Relaxed structures: Fm-3m Al(111) on Fm-3m PbSe(111)

14 cells of Al(111) on 6 of PbSe(111), with [2-31] along [11-2]; the film is strained by +1.1% and +1.1% in the plane and −0.7% along its normal. The learned potential PET-MAD placed the film on the substrate, for up to three pairs of terminations. DFT then relaxed up to 6 Å on each side of the interface, with the rest of the substrate held and the rest of the film rigid, and the same atoms of each slab alone.

The interface (Al84Pb42Se42), relaxed in r2SCAN+rVV10:
168
Lattice="-6.5178 -3.763 0 6.5178 -11.2891 0 0 0 51.84" pbc="T T F"
Pb 2.068 -8.842 6.745
Pb -0.104 -5.079 6.745
Pb -2.277 -1.316 6.745
Se 4.255 -10.086 8.121
Se 2.083 -6.323 8.121
Se -0.09 -2.56 8.121
Se 2.237 -13.753 8.24
Se 0.064 -9.99 8.24
Se -2.109 -6.227 8.24
Pb 2.114 -11.316 9.92
Pb -0.058 -7.553 9.92
Pb -2.231 -3.79 9.92
Pb 4.334 -7.538 10.057
Pb 2.162 -3.776 10.057
Pb -0.011 -0.013 10.057
Se -0.051 -12.574 11.745
Se -2.224 -8.81 11.745
Se -4.397 -5.048 11.745
Se 4.399 -12.51 11.813
Se 2.226 -8.747 11.813
Se 0.054 -4.984 11.813
Pb 0 -10.035 13.555
Pb 4.345 -10.035 13.555
Pb -2.173 -6.272 13.555
Pb 2.173 -6.272 13.555
Pb -4.345 -2.509 13.555
Pb 0 -2.509 13.555
Se 2.173 -11.289 15.329
Se 0 -7.526 15.329
Se 4.345 -7.526 15.329
Se -2.173 -3.763 15.329
Se 2.173 -3.763 15.329
Se 0 0 15.329
Pb 0 -12.543 17.103
Pb -2.173 -8.78 17.103
Pb 2.173 -8.78 17.103
Pb -4.345 -5.017 17.103
Pb 0 -5.017 17.103
Pb -2.173 -1.254 17.103
Se 0 -10.035 18.877
Se 4.345 -10.035 18.877
Se -2.173 -6.272 18.877
Se 2.173 -6.272 18.877
Se -4.345 -2.509 18.877
Se 0 -2.509 18.877
Pb 2.173 -11.289 20.651
Pb 0 -7.526 20.651
Pb 4.345 -7.526 20.651
Pb -2.173 -3.763 20.651
Pb 2.173 -3.763 20.651
Pb 0 0 20.651
Se 0 -12.543 22.425
Se -2.173 -8.78 22.425
Se 2.173 -8.78 22.425
Se -4.345 -5.017 22.425
Se 0 -5.017 22.425
Se -2.173 -1.254 22.425
Pb 0 -10.035 24.199
Pb 4.345 -10.035 24.199
Pb -2.173 -6.272 24.199
Pb 2.173 -6.272 24.199
Pb -4.345 -2.509 24.199
Pb 0 -2.509 24.199
Se 2.141 -11.305 25.942
Se -0.031 -7.545 25.942
Se -2.203 -3.778 25.944
Se 0.013 -15.041 25.977
Se -2.165 -11.282 25.972
Se -4.328 -7.513 25.983
Pb 0.011 -12.525 27.659
Pb -2.171 -8.767 27.676
Pb -4.339 -5.021 27.671
Pb 2.242 -8.718 27.841
Pb 0.073 -4.978 27.846
Pb -2.088 -1.214 27.833
Se 2.138 -13.788 29.54
Se 4.359 -10.022 29.516
Se -2.193 -6.291 29.509
Se 2.181 -6.266 29.528
Se 0.005 -2.505 29.521
Se -0.02 -10.049 29.558
Pb 2.246 -11.236 30.803
Pb 0.063 -7.469 30.896
Pb -2.117 -3.733 30.86
Al 0.331 -13.222 33.639
Al 5.005 -11.61 33.629
Al -0.61 -10.535 33.626
Al 4.077 -8.924 33.627
Al -4.318 -7.31 33.633
Al 3.12 -6.236 33.61
Al 0.328 -5.665 33.645
Al -5.23 -4.612 33.621
Al 2.198 -11.066 33.72
Al 1.296 -8.396 33.671
Al -1.564 -7.873 33.669
Al -2.467 -5.187 33.684
Al -0.563 -2.979 33.671
Al -3.387 -2.455 33.686
Al 0.021 -14.825 35.931
Al 1.871 -12.682 35.948
Al -0.919 -12.139 35.927
Al 3.749 -10.52 35.945
Al 0.934 -9.982 35.949
Al -1.86 -9.459 35.933
Al 2.806 -7.837 35.931
Al 0.007 -7.295 35.919
Al -2.792 -6.771 35.947
Al 1.87 -5.149 35.933
Al -0.914 -4.609 35.935
Al -3.719 -4.077 35.941
Al 0.952 -2.451 35.935
Al -1.842 -1.913 35.934
Al 3.411 -12.143 38.214
Al 0.617 -11.605 38.214
Al -2.176 -11.068 38.214
Al 5.273 -9.992 38.214
Al 2.479 -9.455 38.214
Al -0.314 -8.917 38.214
Al -3.107 -8.38 38.214
Al 1.548 -6.767 38.214
Al -1.245 -6.229 38.214
Al -4.038 -5.692 38.214
Al 0.617 -4.079 38.214
Al -2.176 -3.541 38.214
Al -4.969 -3.004 38.214
Al -0.314 -1.391 38.214
Al 0.307 -13.218 40.495
Al 4.962 -11.605 40.495
Al 2.169 -11.068 40.495
Al -0.624 -10.53 40.495
Al 4.031 -8.917 40.495
Al 1.238 -8.38 40.495
Al -1.555 -7.842 40.495
Al -4.349 -7.304 40.495
Al 3.1 -6.229 40.495
Al 0.307 -5.692 40.495
Al -2.487 -5.154 40.495
Al -5.28 -4.617 40.495
Al -0.624 -3.004 40.495
Al -3.418 -2.466 40.495
Al -0.001 -14.835 42.772
Al 1.861 -12.685 42.772
Al -0.932 -12.147 42.772
Al 3.723 -10.534 42.772
Al 0.93 -9.997 42.772
Al -1.864 -9.459 42.772
Al 2.792 -7.846 42.772
Al -0.001 -7.309 42.772
Al -2.795 -6.771 42.772
Al 1.861 -5.159 42.772
Al -0.932 -4.621 42.772
Al -3.726 -4.083 42.772
Al 0.93 -2.471 42.772
Al -1.864 -1.933 42.772
Al 3.419 -12.148 45.075
Al 0.626 -11.61 45.075
Al -2.168 -11.073 45.075
Al 5.281 -9.997 45.075
Al 2.488 -9.46 45.075
Al -0.305 -8.922 45.075
Al -3.099 -8.385 45.075
Al 1.557 -6.772 45.075
Al -1.236 -6.234 45.075
Al -4.03 -5.697 45.075
Al 0.626 -4.084 45.075
Al -2.168 -3.546 45.075
Al -4.961 -3.009 45.075
Al -0.305 -1.396 45.075

The strained slab of Fm-3m Al(111) alone (Al84), relaxed in r2SCAN+rVV10:
84
Lattice="-6.5178 -3.763 0 6.5178 -11.2891 0 0 0 25.6" pbc="T T F"
Al 0.325 -13.214 7.081
Al 4.98 -11.601 7.081
Al 2.187 -11.064 7.081
Al -0.606 -10.526 7.081
Al 4.049 -8.913 7.081
Al 1.256 -8.376 7.081
Al -1.537 -7.838 7.081
Al -4.331 -7.301 7.081
Al 3.118 -6.226 7.081
Al 0.325 -5.688 7.081
Al -2.469 -5.15 7.081
Al -5.262 -4.613 7.081
Al -0.606 -3 7.081
Al -3.4 -2.462 7.081
Al 0.019 -14.824 9.383
Al 1.881 -12.673 9.383
Al -0.912 -12.136 9.383
Al 3.744 -10.523 9.383
Al 0.95 -9.985 9.383
Al -1.843 -9.448 9.383
Al 2.813 -7.835 9.383
Al 0.019 -7.298 9.383
Al -2.774 -6.76 9.383
Al 1.881 -5.147 9.383
Al -0.912 -4.61 9.383
Al -3.705 -4.072 9.383
Al 0.95 -2.459 9.383
Al -1.843 -1.922 9.383
Al 3.433 -12.134 11.659
Al 0.639 -11.596 11.659
Al -2.154 -11.058 11.659
Al 5.295 -9.983 11.659
Al 2.501 -9.446 11.659
Al -0.292 -8.908 11.659
Al -3.085 -8.37 11.659
Al 1.57 -6.758 11.659
Al -1.223 -6.22 11.659
Al -4.016 -5.683 11.659
Al 0.639 -4.07 11.659
Al -2.154 -3.532 11.659
Al -4.947 -2.995 11.659
Al -0.292 -1.382 11.659
Al 0.329 -13.209 13.939
Al 4.984 -11.596 13.939
Al 2.191 -11.058 13.939
Al -0.602 -10.521 13.939
Al 4.053 -8.908 13.939
Al 1.26 -8.37 13.939
Al -1.533 -7.833 13.939
Al -4.327 -7.295 13.939
Al 3.122 -6.22 13.939
Al 0.329 -5.683 13.939
Al -2.465 -5.145 13.939
Al -5.258 -4.607 13.939
Al -0.602 -2.995 13.939
Al -3.396 -2.457 13.939
Al 0.021 -14.826 16.216
Al 1.883 -12.675 16.216
Al -0.91 -12.138 16.216
Al 3.745 -10.525 16.216
Al 0.952 -9.988 16.216
Al -1.842 -9.45 16.216
Al 2.814 -7.837 16.216
Al 0.021 -7.3 16.216
Al -2.773 -6.762 16.216
Al 1.883 -5.149 16.216
Al -0.91 -4.612 16.216
Al -3.704 -4.074 16.216
Al 0.952 -2.462 16.216
Al -1.842 -1.924 16.216
Al 3.441 -12.139 18.519
Al 0.648 -11.601 18.519
Al -2.146 -11.063 18.519
Al 5.303 -9.988 18.519
Al 2.51 -9.451 18.519
Al -0.283 -8.913 18.519
Al -3.077 -8.376 18.519
Al 1.579 -6.763 18.519
Al -1.214 -6.225 18.519
Al -4.008 -5.688 18.519
Al 0.648 -4.075 18.519
Al -2.146 -3.537 18.519
Al -4.939 -3 18.519
Al -0.283 -1.387 18.519
